Relaxed surfaces of RuBi2 (Pnnm)

Miller indices refer to the conventional cell with roughly a = 6.2 Å, b = 7.0 Å, c = 3.3 Å. A slab's termination, or an adsorbate's site, needn't be the most stable one. Unless it was free, the lattice is the bulk crystal's, which may come from another functional.

A (101) slab (12 Bi and 6 Ru atoms), relaxed in RPBE:
18
Lattice="7.0465 0 0 0 7.175 0 0 0 21.5497" pbc="T T F"
Bi 4.594 2.688 7.277
Bi 5.975 6.275 7.277
Ru 6.929 1.567 8.041
Ru 3.641 5.155 8.041
Bi 2.469 0.425 8.174
Bi 1.054 4.012 8.174
Bi 5.96 0.697 10.348
Bi 4.61 4.284 10.348
Ru 0 3.193 10.775
Ru 3.523 6.78 10.775
Bi 2.437 2.101 11.202
Bi 1.086 5.689 11.202
Bi 5.993 2.373 13.376
Bi 4.577 5.961 13.376
Ru 3.406 1.231 13.509
Ru 0.118 4.818 13.509
Bi 1.071 0.111 14.272
Bi 2.452 3.698 14.272

A (101) slab with H added as an adsorbate (12 Bi, 1 H and 6 Ru atoms), relaxed in RPBE with the first 10 atoms held:
19
Lattice="7.0465 0 0 0 7.175 0 0 0 21.5497" pbc="T T F"
Bi 4.594 2.688 6.027
Bi 5.975 6.275 6.027
Ru 6.929 1.567 6.791
Ru 3.641 5.155 6.791
Bi 2.469 0.425 6.924
Bi 1.054 4.012 6.924
Bi 5.96 0.697 9.098
Bi 4.61 4.284 9.098
Ru 0 3.193 9.525
Ru 3.523 6.78 9.525
Bi 2.438 2.095 9.933
Bi 1.078 5.693 9.962
Bi 4.544 5.887 12.115
Ru 3.397 1.168 12.245
Bi 5.955 2.313 12.184
Ru 0.053 4.708 12.361
Bi 1.051 0.059 12.923
Bi 2.433 3.618 12.974
H 6.608 4.713 13.918

A (101) slab with H added as an adsorbate (12 Bi, 1 H and 6 Ru atoms), relaxed in RPBE with the first 10 atoms held:
19
Lattice="7.0465 0 0 0 7.175 0 0 0 21.5497" pbc="T T F"
Bi 4.594 2.688 6.027
Bi 5.975 6.275 6.027
Ru 6.929 1.567 6.791
Ru 3.641 5.155 6.791
Bi 2.469 0.425 6.924
Bi 1.054 4.012 6.924
Bi 5.96 0.697 9.098
Bi 4.61 4.284 9.098
Ru 0 3.193 9.525
Ru 3.523 6.78 9.525
Bi 2.481 2.1 9.918
Bi 1.046 5.768 9.915
H 0.71 3.489 11.136
Bi 4.491 5.897 12.122
Bi 5.822 2.273 12.215
Ru 0.068 4.702 12.212
Ru 3.288 1.165 12.265
Bi 0.953 0.03 13.011
Bi 2.397 3.63 13.132

A (101) slab with S added as an adsorbate (12 Bi, 6 Ru and 1 S atoms), relaxed in RPBE with the first 10 atoms held:
19
Lattice="7.0465 0 0 0 7.175 0 0 0 21.5497" pbc="T T F"
Bi 4.594 2.688 6.027
Bi 5.975 6.275 6.027
Ru 6.929 1.567 6.791
Ru 3.641 5.155 6.791
Bi 2.469 0.425 6.924
Bi 1.054 4.012 6.924
Bi 5.96 0.697 9.098
Bi 4.61 4.284 9.098
Ru 0 3.193 9.525
Ru 3.523 6.78 9.525
Bi 2.439 2.094 9.959
Bi 1.078 5.696 10.026
Bi 5.893 2.429 12.062
Bi 4.6 6.032 12.051
Ru 3.392 1.242 12.285
Ru 0.06 4.8 12.33
Bi 2.639 3.789 13.108
Bi 1.014 0.287 13.194
S 0.728 5.117 14.509
